Relaxed point defects in AgInZn2Te4 (Pm)

Each is one defect in a periodic cell, named by the atoms that it adds and removes. Nearby atoms may have rearranged, and its site needn't be the most stable one. Unless it was free, the lattice is the bulk crystal's, which may come from another functional.

One Te vacancy (Ag6In6Te23Zn12, charge +2), relaxed in r2SCAN+rVV10:
47
Lattice="-8.8525 0 6.2775 8.8512 0 6.3066 0 13.2297 0" pbc="T T T"
Ag 0.466 0.002 0.496
Te -0.149 2.312 1.642
Te -0.151 10.922 1.639
Te -0.145 6.619 1.654
In 2.203 2.315 3.086
In 2.202 6.617 3.066
In 2.201 10.917 3.084
Zn -2.226 6.615 3.234
Zn -2.216 2.218 3.254
Zn -2.216 11.012 3.254
Te -2.257 0 4.62
Te 2.39 0 4.719
Te -2.275 4.416 4.653
Te 6.587 4.449 4.712
Te -2.271 8.812 4.655
Te 6.583 8.783 4.709
Te -6.544 0.003 4.804
Te -6.586 4.484 4.844
Te -6.586 8.744 4.844
Te 2.211 4.453 4.882
Te 2.208 8.781 4.884
Ag 0.003 0.003 6.103
Zn -4.288 0 6.189
Zn 4.469 4.45 6.195
Zn -4.323 4.46 6.201
Zn -4.322 8.767 6.2
Zn 4.468 8.785 6.195
Ag 8.796 4.478 6.302
Ag 8.792 8.757 6.298
Ag -0.144 4.364 6.361
Ag -0.146 8.877 6.372
Zn 4.038 0.001 6.694
Te -4.336 2.223 7.704
Te -4.34 11.006 7.703
Te 4.55 2.277 7.796
Te -4.298 6.614 7.781
Te 4.573 6.617 7.754
Te 4.549 10.954 7.798
Te -0.048 2.089 7.895
Te -0.154 6.617 7.904
Te -0.051 11.153 7.9
Zn -2.18 2.789 9.081
Zn -2.185 10.441 9.076
In 2.208 6.613 9.298
In 2.218 2.284 9.454
Zn -2.218 6.615 9.515
In 2.217 10.947 9.456

One Te vacancy (Ag6In6Te23Zn12, charge -2), relaxed in r2SCAN+rVV10:
47
Lattice="-8.8525 0 6.2775 8.8512 0 6.3066 0 13.2297 0" pbc="T T T"
Ag -0.077 8.919 0.056
Te -0.114 6.616 1.564
Te 0.082 2.181 1.733
Te 0.096 11.062 1.749
Zn -2.103 2.221 3.093
In 2.207 6.616 3.099
Zn -2.091 11.011 3.106
Zn -2.179 6.612 3.183
In 2.221 1.546 3.769
In 2.254 11.688 3.779
Te -2.319 0.003 4.537
Te -2.29 4.392 4.603
Te -2.285 8.832 4.602
Te 2.291 4.352 4.677
Te 2.296 8.878 4.677
Te -6.573 4.4 4.802
Te -6.572 8.822 4.804
Te -6.635 13.225 4.865
Zn 4.456 4.472 6.106
Zn 4.461 8.753 6.104
Ag -0.019 4.479 6.161
Ag -0.016 8.758 6.161
Zn -4.3 8.891 6.246
Zn -4.282 0 6.263
Zn -4.305 4.338 6.252
Ag 8.77 4.325 6.347
Ag 8.6 0 6.4
Zn 4.83 13.226 6.409
Ag -0.459 0.004 6.496
Te 4.537 2.25 7.71
Te -4.315 6.616 7.694
Te 4.568 6.612 7.731
Te 4.551 10.973 7.715
Te -4.459 2.175 7.783
Te -4.449 11.052 7.781
Te -0.101 2.289 7.868
Te -0.133 6.617 7.893
Te -0.097 10.948 7.867
In 2.219 6.611 9.33
In 2.211 2.161 9.374
Zn -2.323 2.257 9.353
Zn -2.318 10.967 9.357
In 2.219 11.059 9.373
Zn -2.257 6.614 9.473
Te -2.305 13.227 10.804
Te -2.253 4.397 10.91
Te -2.243 8.828 10.915

One Te vacancy (Ag6In6Te23Zn12, charge +1, atomic moments summing to 0.6 μB), relaxed in r2SCAN+rVV10:
47
Lattice="-8.8525 0 6.2775 8.8512 0 6.3066 0 13.2297 0" pbc="T T T"
Ag 0.447 13.133 0.424
Te -0.556 2.19 1.278
Te -0.1 6.602 1.677
Te -0.059 10.863 1.692
In 1.909 2.476 2.807
Zn -2.279 2.204 3.208
In 2.212 6.558 3.17
In 2.27 10.996 3.183
Zn -2.176 6.613 3.256
Zn -2.158 10.981 3.257
Te 2.517 0.142 4.637
Te -2.231 4.396 4.643
Te -2.166 13.217 4.595
Te 6.522 4.521 4.677
Te -2.246 8.802 4.693
Te 6.594 8.823 4.741
Te -6.563 8.744 4.827
Te -6.448 13.224 4.848
Te -6.583 4.501 4.871
Te 2.247 8.798 4.904
Te 2.142 4.448 5.01
Ag 0.157 13.227 6.014
Zn -4.152 0.016 6.215
Zn -4.28 4.402 6.19
Zn 4.428 4.435 6.209
Zn -4.321 8.761 6.216
Zn 4.479 8.781 6.248
Ag 8.751 4.521 6.254
Ag 8.827 8.73 6.299
Ag -0.101 8.893 6.402
Ag -0.222 4.292 6.522
Zn 4.003 13.215 6.706
Te -4.291 2.21 7.669
Te -4.31 11.001 7.71
Te 4.439 2.274 7.84
Te -4.337 6.596 7.765
Te 4.613 6.608 7.788
Te 4.591 10.962 7.824
Te -0.177 6.63 7.934
Te -0.019 11.188 7.909
Te -0.088 1.972 7.969
Zn -2.204 2.868 9.036
Zn -2.157 10.456 9.08
In 2.219 6.6 9.29
In 2.163 2.282 9.507
Zn -2.279 6.685 9.502
In 2.253 10.971 9.469

One Te vacancy (Ag6In6Te23Zn12, charge -1, atomic moments summing to 0.6 μB), relaxed in r2SCAN+rVV10:
47
Lattice="-8.8525 0 6.2775 8.8512 0 6.3066 0 13.2297 0" pbc="T T T"
Ag -0.065 8.843 0.054
Te -0.108 6.609 1.631
Te -0.015 2.18 1.679
Te -0.015 11.052 1.674
Zn -2.146 2.241 3.162
Zn -2.232 6.614 3.179
In 2.21 6.614 3.169
Zn -2.145 10.989 3.16
In 2.208 1.518 3.418
In 2.207 11.713 3.415
Te -2.281 -0.001 4.553
Te -2.287 4.419 4.638
Te -2.287 8.811 4.635
Te 2.293 4.228 4.67
Te 2.292 9.001 4.669
Te -6.57 4.418 4.815
Te -6.571 8.812 4.815
Te -6.616 0.001 4.882
Zn 4.446 4.422 6.121
Zn 4.445 8.804 6.12
Zn -4.263 0 6.237
Ag 0.003 4.475 6.168
Ag 0.001 8.756 6.167
Ag 8.607 0.003 6.325
Zn -4.319 4.386 6.267
Zn -4.32 8.846 6.266
Ag 8.784 4.378 6.352
Zn 4.967 0.001 6.524
Ag -0.474 0 6.555
Te 4.538 6.614 7.694
Te -4.395 2.178 7.759
Te 4.544 2.252 7.762
Te -4.312 6.616 7.759
Te 4.543 10.979 7.76
Te -4.394 11.053 7.76
Te -0.088 2.297 7.882
Te -0.123 6.615 7.888
Te -0.09 10.933 7.884
In 2.22 6.615 9.334
In 2.207 2.173 9.404
Zn -2.277 2.273 9.389
Zn -2.278 10.958 9.393
In 2.207 11.057 9.405
Zn -2.219 6.614 9.502
Te -2.336 0.001 10.793
Te -2.25 4.402 10.941
Te -2.248 8.826 10.942

One Zn vacancy (Ag6In6Te24Zn11, charge -2), relaxed in r2SCAN+rVV10:
47
Lattice="-8.8525 0 6.2775 8.8512 0 6.3066 0 13.2297 0" pbc="T T T"
Te -0.091 2.166 1.627
Te -0.09 11.068 1.626
Te -0.12 6.615 1.654
In 2.292 2.204 3.041
In 2.294 11.023 3.041
In 2.234 6.614 3.101
Zn -2.16 2.07 3.256
Zn -2.217 6.615 3.272
Zn -2.158 11.164 3.258
Te -2.298 4.374 4.633
Te -2.297 8.855 4.632
Te -2.476 0.002 4.746
Te 2.255 0 4.845
Te -6.562 4.387 4.831
Te -6.559 8.845 4.83
Te -6.372 0.002 4.901
Te 2.259 4.401 4.857
Te 2.259 8.826 4.858
Ag -0.186 0.002 6.2
Zn 4.528 0 6.227
Zn -4.307 4.334 6.301
Ag -0.126 4.4 6.309
Zn 4.526 4.387 6.255
Ag 8.773 4.392 6.333
Ag -0.128 8.833 6.31
Zn 4.526 8.84 6.255
Ag 8.776 8.839 6.333
Zn -4.304 8.894 6.301
Te -4.317 2.091 7.681
Te -4.298 6.614 7.746
Te -4.316 11.138 7.68
Te 4.539 2.199 7.782
Te 4.555 6.614 7.779
Te 4.544 11.031 7.784
Te -0.137 2.18 7.919
Te -0.116 6.616 7.943
Te -0.138 11.053 7.919
In 2.173 2.096 9.418
Zn -2.32 2.203 9.437
In 2.224 6.616 9.416
Zn -2.32 11.028 9.44
In 2.175 11.136 9.419
Zn -2.235 6.614 9.526
Te -2.265 0.002 10.929
Te -2.275 4.393 10.943
Te -2.274 8.835 10.944
Ag 0.032 0.004 12.46

One In vacancy (Ag6In5Te24Zn12, charge -3), relaxed in r2SCAN+rVV10:
47
Lattice="-8.8525 0 6.2775 8.8512 0 6.3066 0 13.2297 0" pbc="T T T"
Te -0.088 6.583 1.641
Te -0.088 11.063 1.639
Te 0.173 2.205 1.856
Zn -2.06 2.205 3.064
In 2.202 6.439 3.226
Zn -2.201 6.586 3.216
Zn -2.196 11.054 3.218
In 2.204 11.202 3.223
Te -2.255 0.025 4.636
Te -2.257 4.385 4.635
Te 6.556 0.034 4.686
Te 2.299 0.298 4.68
Te 2.298 4.11 4.678
Te 6.556 4.378 4.685
Te -2.284 8.819 4.652
Te -6.576 8.821 4.827
Te 2.274 8.822 4.81
Te -6.597 0.018 4.865
Te -6.6 4.389 4.867
Ag 0.042 0.017 6.218
Zn 4.386 0.012 6.17
Ag 0.042 4.401 6.217
Zn 4.386 4.399 6.169
Zn 4.505 8.821 6.24
Zn -4.265 0.143 6.268
Zn -4.267 4.266 6.268
Zn -4.319 8.821 6.284
Ag -0.076 8.823 6.324
Ag 8.697 0.179 6.408
Ag 8.691 4.236 6.415
Ag 8.761 8.823 6.363
Te -4.515 2.204 7.843
Te 4.556 2.207 7.78
Te -4.341 6.582 7.759
Te 4.544 6.603 7.76
Te 4.548 11.038 7.76
Te -4.338 11.059 7.761
Te -0.175 2.208 7.923
Te -0.128 6.581 7.929
Te -0.126 11.065 7.928
In 2.189 2.204 9.345
Zn -2.382 2.204 9.397
In 2.218 6.571 9.391
In 2.22 11.068 9.388
Zn -2.26 6.569 9.517
Zn -2.255 11.077 9.518
Te -2.274 8.823 10.935

One In vacancy (Ag6In5Te24Zn12, charge -2, atomic moments summing to 0.6 μB), relaxed in r2SCAN+rVV10:
47
Lattice="-8.8525 0 6.2775 8.8512 0 6.3066 0 13.2297 0" pbc="T T T"
Ag -0.139 0.053 0.103
Te 0.014 2.226 1.714
Te -0.079 6.633 1.675
Te -0.083 11.011 1.665
Zn -2.152 2.205 3.143
In 2.23 6.466 3.234
Zn -2.218 6.592 3.212
Zn -2.217 11.05 3.209
In 2.225 11.182 3.224
Te -2.247 0.013 4.649
Te 2.279 0.319 4.624
Te 2.285 4.1 4.634
Te -2.296 8.821 4.645
Te 6.563 0.032 4.693
Te -2.252 4.4 4.651
Te 6.561 4.357 4.703
Te -6.57 8.822 4.835
Te 2.265 8.826 4.832
Te -6.571 0.007 4.875
Te -6.554 4.403 4.867
Ag 0.066 0.011 6.219
Zn 4.373 0.033 6.152
Ag 0.06 4.397 6.214
Zn 4.371 4.385 6.165
Zn -4.253 0.143 6.295
Zn -4.245 4.27 6.309
Zn -4.313 8.822 6.29
Ag -0.099 8.821 6.321
Zn 4.497 8.823 6.251
Ag 8.761 8.818 6.324
Ag 8.733 4.397 6.377
Te 4.536 6.591 7.749
Te 4.534 11.057 7.747
Te 4.532 2.204 7.778
Te -4.32 6.586 7.773
Te -4.321 11.057 7.77
Te -4.503 2.202 7.865
Te -0.151 2.206 7.917
Te -0.122 6.576 7.92
Te -0.121 11.063 7.922
Zn -2.348 2.199 9.389
In 2.181 2.201 9.381
In 2.213 6.59 9.387
In 2.214 11.057 9.39
Zn -2.23 6.566 9.518
Zn -2.232 11.044 9.516
Te -2.283 8.807 10.944

One interstitial Te atom (Ag6In6Te25Zn12, charge -2), loosely relaxed in r2SCAN+rVV10:
49
Lattice="-8.8525 0 6.2775 8.8512 0 6.3066 0 13.2297 0" pbc="T T T"
Ag -0.023 8.82 0.025
Te -0.694 11.272 1.068
Te -0.124 2.466 1.57
Te -0.032 6.641 1.701
In 2.178 9.703 1.966
In 2.126 1.7 3.056
Zn -2.259 11.057 3.148
Te 1.132 12.161 3.119
Zn -2.123 2.316 3.246
Zn -2.159 6.563 3.198
In 2.255 6.636 3.346
Te -2.134 8.821 4.538
Te -2.212 0.064 4.586
Te 2.303 4.238 4.748
Te 6.501 4.496 4.699
Te -6.527 4.47 4.782
Te -2.219 4.459 4.757
Te -6.483 8.826 4.808
Te -6.568 0.036 4.876
Te 2.359 8.882 4.994
Te 2.258 0.396 5.573
Zn -4.212 0.062 6.194
Zn -4.124 8.904 6.17
Zn 4.432 4.39 6.263
Zn -4.33 4.483 6.271
Ag 0.064 4.457 6.302
Ag -0.041 8.82 6.313
Zn 4.553 8.763 6.309
Zn 4.643 0.012 6.398
Ag -0.366 0.069 6.606
Te -4.06 11.099 7.608
Te -4.394 2.239 7.732
Te 4.606 6.566 7.802
Te -4.335 6.688 7.756
Te 4.469 10.994 7.836
Te 4.647 2.277 7.896
Te -0.144 6.632 7.955
Te -0.162 10.986 7.998
Te -0.202 2.357 8.061
In 2.237 6.677 9.317
In 2.224 2.209 9.376
In 2.163 11.061 9.4
Zn -2.382 2.345 9.502
Zn -2.291 6.65 9.478
Zn -2.27 11.017 9.537
Te -2.437 0.088 10.811
Te -2.271 8.809 10.963
Ag -0.216 0.462 12.332
Ag -0.058 4.613 12.445

One interstitial Te atom (Ag6In6Te25Zn12, charge -1, atomic moments summing to 0.6 μB), loosely relaxed in r2SCAN+rVV10:
49
Lattice="-8.8525 0 6.2775 8.8512 0 6.3066 0 13.2297 0" pbc="T T T"
Ag 0.162 8.871 0.141
Te -0.713 11.285 1.069
Te -0.154 2.45 1.609
Te -0.002 6.615 1.681
In 2.082 9.917 2.112
In 2.17 1.859 3.068
Zn -2.299 11.035 3.148
Zn -2.162 6.565 3.17
Te 1.085 12.284 3.166
Zn -2.166 2.276 3.289
In 2.284 6.568 3.293
Te -2.106 8.807 4.524
Te -2.273 0.016 4.628
Te -2.226 4.459 4.736
Te 6.509 4.498 4.681
Te 2.304 4.266 4.799
Te -6.532 4.441 4.809
Te -6.44 8.823 4.783
Te -6.619 0.026 4.866
Te 2.407 8.861 4.882
Te 2.234 0.455 5.551
Zn -4.102 8.832 6.13
Ag 0.027 8.834 6.244
Zn -4.305 13.224 6.209
Zn 4.47 4.4 6.272
Zn -4.318 4.467 6.269
Ag 0.027 4.474 6.309
Zn 4.604 8.792 6.269
Zn 4.621 0.006 6.354
Ag -0.387 0.086 6.61
Te -4.152 10.982 7.636
Te -4.367 2.212 7.718
Te 4.583 6.596 7.785
Te -4.313 6.674 7.754
Te 4.439 11.003 7.81
Te 4.65 2.261 7.881
Te -0.12 6.67 7.931
Te -0.188 10.98 7.952
Te -0.2 2.368 8.061
In 2.229 6.629 9.344
In 2.231 2.208 9.367
In 2.129 11.065 9.386
Zn -2.367 2.335 9.51
Zn -2.255 6.671 9.48
Zn -2.261 10.953 9.551
Te -2.445 0.055 10.782
Te -2.147 8.786 11.03
Ag -0.252 0.481 12.336
Ag -0.077 4.56 12.453

One interstitial Ag atom (Ag7In6Te24Zn12, charge +1), relaxed in r2SCAN+rVV10:
49
Lattice="-8.8525 0 6.2775 8.8512 0 6.3066 0 13.2297 0" pbc="T T T"
Ag -0.093 0 0.185
Te -0.082 2.42 1.605
Te -0.082 10.81 1.606
Te -0.102 6.614 1.679
Ag 0.005 0.003 3.083
In 2.301 2.289 3.089
In 2.255 6.611 3.099
In 2.301 10.934 3.09
Zn -2.242 2.273 3.207
Zn -2.229 6.614 3.229
Zn -2.243 10.955 3.207
Te -2.442 13.228 4.61
Te -2.241 4.426 4.672
Te -2.243 8.8 4.673
Te -6.536 4.399 4.791
Te -6.539 8.827 4.792
Te 2.42 13.227 4.817
Te 2.267 4.431 4.896
Te 2.267 8.793 4.895
Te -6.627 13.228 4.872
Ag -0.084 -0.001 6.04
Zn -4.306 4.409 6.212
Zn 4.55 4.412 6.223
Zn -4.308 8.817 6.213
Zn 4.549 8.817 6.223
Zn -4.431 -0.001 6.321
Zn 4.672 0 6.324
Ag -0.09 4.377 6.363
Ag -0.09 8.849 6.363
Te -4.297 6.612 7.733
Te 4.596 6.614 7.748
Te -4.247 2.218 7.755
Te 4.558 2.222 7.767
Te -4.247 11.008 7.755
Te 4.558 11.006 7.767
Te -0.097 2.111 7.866
Te -0.101 6.613 7.918
Te -0.097 11.116 7.866
In 2.251 6.613 9.342
In 2.206 2.175 9.367
In 2.206 11.051 9.367
Zn -2.148 2.178 9.502
Zn -2.212 6.613 9.475
Zn -2.147 11.048 9.502
Te -2.285 4.402 10.89
Te -2.286 8.824 10.89
Te -2.195 13.228 10.97
Ag -0.07 4.616 12.425
Ag -0.073 8.614 12.428

One interstitial Zn atom (Ag6In6Te24Zn13, charge +2), relaxed in r2SCAN+rVV10:
49
Lattice="-8.8525 0 6.2775 8.8512 0 6.3066 0 13.2297 0" pbc="T T T"
Te -0.181 2.079 1.536
Te -0.183 11.146 1.537
Te -0.168 6.614 1.611
In 2.109 2.19 3.054
In 2.156 6.614 3.072
In 2.11 11.036 3.053
Zn -2.205 2.186 3.204
Zn -2.26 6.614 3.184
Zn -2.208 11.041 3.205
Te 6.32 0 4.569
Te -2.337 4.397 4.6
Te -2.337 8.829 4.601
Te 6.541 4.451 4.688
Te 6.538 8.778 4.688
Te -6.544 13.228 4.686
Te -2.308 13.227 4.665
Te 2.216 4.383 4.821
Te 2.216 8.845 4.821
Te -6.66 4.451 4.885
Te -6.66 8.774 4.882
Te 2.18 13.227 4.857
Zn -4.363 4.446 6.193
Zn 4.466 4.437 6.206
Ag -0.159 4.556 6.199
Ag -0.158 8.665 6.198
Zn -4.364 8.775 6.191
Zn 4.465 8.777 6.208
Zn -4.306 13.228 6.288
Ag -0.159 -0.001 6.393
Ag 8.686 4.369 6.386
Ag 8.686 8.857 6.381
Zn 4.324 13.226 6.37
Te -4.405 2.234 7.709
Te 4.572 2.239 7.734
Te -4.35 6.612 7.748
Te -4.406 10.991 7.708
Te 4.571 10.982 7.731
Te 4.498 6.608 7.755
Te -0.156 2.311 8.003
Te -0.176 6.611 7.968
Te -0.154 10.918 8
Zn -0.221 -0.001 9.364
In 2.315 2.356 9.371
In 2.195 6.611 9.375
In 2.316 10.872 9.368
Zn -2.442 2.333 9.501
Zn -2.317 6.615 9.5
Zn -2.441 10.897 9.5
Ag -0.152 13.226 12.223

One interstitial In atom (Ag6In7Te24Zn12, charge +3), relaxed in r2SCAN+rVV10:
49
Lattice="-8.8525 0 6.2775 8.8512 0 6.3066 0 13.2297 0" pbc="T T T"
Ag -0.079 13.226 0.122
Te -0.067 2.461 1.649
Te -0.064 10.764 1.648
Te -0.09 6.611 1.752
In 2.424 2.422 3.088
In 2.314 6.614 3.115
In 2.427 10.807 3.089
In -0.093 13.226 3.062
Zn -2.397 2.375 3.2
Zn -2.266 6.614 3.25
Zn -2.397 10.851 3.201
Te -2.519 -0.001 4.563
Te 2.436 0 4.702
Te -2.229 4.45 4.7
Te -2.228 8.777 4.702
Te -6.546 4.397 4.797
Te -6.546 8.831 4.798
Te -6.597 0 4.854
Te 2.262 4.468 4.945
Te 2.262 8.76 4.944
Ag -0.081 -0.001 5.942
Zn -4.317 4.444 6.194
Zn 4.578 4.462 6.213
Zn -4.317 8.778 6.195
Zn 4.578 8.764 6.211
Zn -4.512 0 6.433
Zn 4.706 -0.001 6.397
Ag -0.097 4.373 6.402
Ag -0.094 8.855 6.404
Te -4.184 2.252 7.733
Te 4.505 2.253 7.732
Te -4.27 6.611 7.74
Te -4.182 10.975 7.731
Te 4.507 10.974 7.73
Te -0.099 2.074 7.828
Te 4.606 6.614 7.77
Te -0.099 11.154 7.829
Te -0.089 6.614 7.915
In 2.25 6.614 9.342
In 2.174 2.194 9.361
In 2.175 11.033 9.361
Zn -2.104 2.19 9.507
Zn -2.182 6.614 9.472
Zn -2.104 11.039 9.508
Te -2.267 4.402 10.888
Te -2.266 8.825 10.888
Te -2.227 -0.001 10.969
Ag -0.072 4.724 12.419
Ag -0.073 8.499 12.419

One interstitial In atom (Ag6In7Te24Zn12, charge +1), relaxed in r2SCAN+rVV10:
49
Lattice="-8.8525 0 6.2775 8.8512 0 6.3066 0 13.2297 0" pbc="T T T"
Te -0.094 2.203 1.534
Te -0.101 6.617 1.609
Te -0.102 11.02 1.606
In 2.303 2.199 3.01
In 2.235 6.667 3.05
In 2.232 10.97 3.05
Zn -2.327 2.204 3.053
Zn -2.196 6.682 3.16
Zn -2.2 10.958 3.155
Te -2.346 4.471 4.59
Te -2.255 8.821 4.645
Te -2.35 13.167 4.586
Te 2.32 4.476 4.811
Te 2.313 13.158 4.817
In -0.123 2.205 4.916
Te -6.567 4.42 4.856
Te -6.577 8.822 4.858
Te 2.262 8.819 4.859
Te -6.572 13.223 4.851
Zn 4.54 4.477 6.231
Zn -4.311 8.82 6.201
Zn 4.52 8.821 6.229
Zn -4.338 13.19 6.242
Zn 4.536 13.162 6.227
Zn -4.328 4.44 6.251
Ag 8.756 4.437 6.283
Ag -0.087 8.819 6.279
Ag 8.75 8.817 6.304
Ag 8.757 13.198 6.282
Ag -0.134 4.551 6.428
Ag -0.154 13.096 6.436
Te -4.223 2.199 7.706
Te 4.494 2.204 7.675
Te -4.277 6.637 7.745
Te -4.282 11.001 7.744
Te 4.556 6.637 7.77
Te 4.55 11.003 7.768
Te -0.12 6.702 8.01
Te -0.123 10.938 8.007
Te -0.118 2.209 8.078
In 2.287 2.207 9.437
In 2.251 6.627 9.405
In 2.245 11.016 9.403
Zn -2.255 6.626 9.538
Zn -2.258 11.012 9.535
Zn -2.283 2.203 9.592
Te -2.283 4.425 10.943
Te -2.283 13.211 10.943
Te -2.287 8.819 10.953

Te in place of one Ag atom (Ag5In6Te25Zn12, charge +3), loosely relaxed in r2SCAN+rVV10:
48
Lattice="-8.8525 0 6.2775 8.8512 0 6.3066 0 13.2297 0" pbc="T T T"
Te -0.129 13.217 0.091
Te -0.126 6.614 1.643
Te -0.149 2.381 1.692
Te -0.156 10.84 1.707
In 2.349 2.218 3.106
In 2.25 6.615 3.058
In 2.349 11.014 3.108
Zn -2.408 2.211 3.243
Zn -2.268 6.615 3.189
Zn -2.416 11.016 3.25
Te -2.221 -0.001 4.602
Te -2.244 4.411 4.619
Te -2.241 8.816 4.625
Te 6.386 13.227 4.626
Te -6.28 0.004 4.729
Te 6.56 4.465 4.684
Te 6.561 8.766 4.684
Te 2.199 0.002 4.826
Te 2.221 4.418 4.834
Te 2.228 8.813 4.832
Te -6.547 4.436 4.865
Te -6.548 8.8 4.864
Zn -4.276 4.443 6.213
Zn 4.485 4.467 6.205
Zn -4.278 8.78 6.213
Zn 4.488 8.769 6.209
Zn -4.14 0 6.33
Ag -0.116 0.004 6.337
Zn 4.367 0 6.343
Ag -0.109 4.399 6.322
Ag 8.771 4.491 6.252
Ag 8.772 8.739 6.255
Ag -0.1 8.834 6.323
Te 4.501 2.244 7.727
Te -4.265 6.613 7.749
Te 4.496 10.987 7.731
Te -4.218 2.221 7.757
Te 4.516 6.617 7.764
Te -4.222 11.006 7.754
Te -0.123 2.197 7.935
Te -0.112 6.616 7.895
Te -0.123 11.037 7.932
In 2.2 2.302 9.372
In 2.194 6.618 9.37
In 2.195 10.934 9.375
Zn -2.166 2.333 9.525
Zn -2.189 6.616 9.464
Zn -2.169 10.895 9.519

Te in place of one Ag atom (Ag5In6Te25Zn12, charge +1), loosely relaxed in r2SCAN+rVV10:
48
Lattice="-8.8525 0 6.2775 8.8512 0 6.3066 0 13.2297 0" pbc="T T T"
Te -0.703 -0.001 0.693
Te -0.116 6.615 1.606
Te -0.086 2.453 1.917
Te -0.089 10.777 1.915
In 2.438 2.203 3.134
In 2.222 6.612 3.092
In 2.437 11.028 3.132
Zn -2.232 6.614 3.196
Zn -2.371 2.24 3.322
Zn -2.371 10.984 3.323
Te -2.263 13.228 4.643
Te -2.312 4.457 4.682
Te -2.31 8.769 4.685
Te -6.617 0.006 4.779
Te -6.574 4.392 4.794
Te -6.575 8.84 4.793
Te 2.247 0.001 4.861
Te 2.284 4.411 4.861
Te 2.282 8.816 4.859
Zn -4.373 0 6.113
Zn 4.553 0 6.205
Zn 4.554 4.433 6.22
Zn -4.371 4.467 6.235
Zn -4.372 8.761 6.235
Zn 4.552 8.802 6.22
Ag -0.116 0.003 6.321
Ag -0.098 4.432 6.266
Ag 8.769 4.411 6.257
Ag -0.096 8.799 6.271
Ag 8.769 8.819 6.256
Te -4.244 2.206 7.658
Te 4.604 2.214 7.711
Te -4.244 11.022 7.658
Te 4.602 11.017 7.714
Te -4.302 6.615 7.788
Te 4.563 6.618 7.753
Te -0.041 2.234 7.867
Te -0.107 6.614 7.893
Te -0.042 11.001 7.868
In 2.289 2.175 9.333
In 2.287 11.061 9.338
Zn -2.152 2.27 9.389
In 2.216 6.615 9.36
Zn -2.154 10.956 9.39
Zn -2.18 6.614 9.491
Te -2.427 13.227 10.683
Te -2.267 4.402 10.9
Te -2.268 8.825 10.901

Te in place of one Ag atom (Ag5In6Te25Zn12, charge +2, atomic moments summing to 0.6 μB), loosely relaxed in r2SCAN+rVV10:
48
Lattice="-8.8525 0 6.2775 8.8512 0 6.3066 0 13.2297 0" pbc="T T T"
Te -0.384 13.221 0.478
Te -0.118 6.614 1.625
Te -0.117 2.45 1.841
Te -0.12 10.774 1.85
In 2.41 2.218 3.13
In 2.236 6.615 3.082
In 2.41 11.018 3.134
Zn -2.253 6.614 3.189
Zn -2.407 2.225 3.29
Zn -2.413 10.998 3.294
Te -2.281 4.435 4.649
Te -2.251 13.227 4.627
Te -2.283 8.789 4.655
Te -6.463 0.003 4.758
Te 2.216 0.005 4.848
Te -6.564 4.41 4.813
Te -6.568 8.823 4.813
Te 2.262 4.42 4.856
Te 2.263 8.812 4.856
Zn -4.271 -0.001 6.229
Zn -4.331 4.471 6.211
Zn 4.535 4.455 6.213
Zn -4.337 8.754 6.213
Zn 4.534 8.781 6.215
Ag 8.771 8.775 6.249
Ag -0.123 0.004 6.331
Zn 4.471 0.002 6.251
Ag -0.103 4.414 6.289
Ag -0.1 8.818 6.29
Te -4.234 2.23 7.695
Te 4.56 2.229 7.707
Te -4.234 10.998 7.695
Te 4.555 11.005 7.709
Te -4.29 6.613 7.774
Te 4.541 6.617 7.76
Te -0.084 2.218 7.898
Te -0.113 6.616 7.887
Te -0.085 11.017 7.895
In 2.249 2.228 9.343
In 2.244 11.006 9.346
In 2.2 6.616 9.358
Zn -2.163 2.299 9.454
Zn -2.182 6.615 9.474
Zn -2.163 10.928 9.453
Te -2.455 -0.001 10.761
Te -2.274 4.432 10.923
Te -2.274 8.797 10.924
Ag -0.081 4.455 12.522

Te in place of one Zn atom (Ag6In6Te25Zn11, charge +2), relaxed in r2SCAN+rVV10:
48
Lattice="-8.8525 0 6.2775 8.8512 0 6.3066 0 13.2297 0" pbc="T T T"
Ag 0.047 4.429 0.141
Ag 0.051 13.223 0.143
Te -0.179 2.21 1.672
Te -0.128 6.656 1.663
Te -0.125 10.991 1.66
In 2.141 2.208 3.119
In 2.205 6.65 3.104
In 2.206 10.995 3.102
Zn -2.229 6.617 3.226
Zn -2.226 11.022 3.223
Zn -2.258 2.205 3.257
Te -2.272 4.416 4.647
Te -2.299 8.821 4.632
Te -2.277 13.223 4.644
Te -6.601 4.475 4.794
Te -6.602 13.16 4.789
Te 2.292 -0.001 4.85
Te 2.29 4.414 4.853
Te 6.673 4.613 4.865
Te -6.593 8.819 4.855
Te 2.261 8.824 4.885
Te 6.674 13.031 4.865
Zn -4.344 4.539 6.149
Zn -4.348 13.097 6.146
Zn -4.324 8.82 6.214
Zn 4.525 8.82 6.238
Zn 4.478 4.43 6.31
Ag -0.083 4.462 6.271
Ag -0.128 8.82 6.255
Ag 8.752 8.822 6.315
Ag -0.083 13.173 6.259
Zn 4.478 13.213 6.307
Te -4.65 2.203 7.445
Te 0.063 2.199 7.824
Te 4.572 2.206 7.761
Te -4.323 6.629 7.766
Te 4.554 6.632 7.779
Te -4.321 11.01 7.765
Te 4.556 11.009 7.776
Te -0.131 6.633 7.894
Te -0.129 11.009 7.892
In 2.197 6.674 9.344
In 2.2 10.959 9.338
Zn -2.225 6.691 9.427
Zn -2.221 10.95 9.426
Te -2.283 2.205 9.484
In 2.345 2.204 9.482
Te -2.274 8.821 10.947
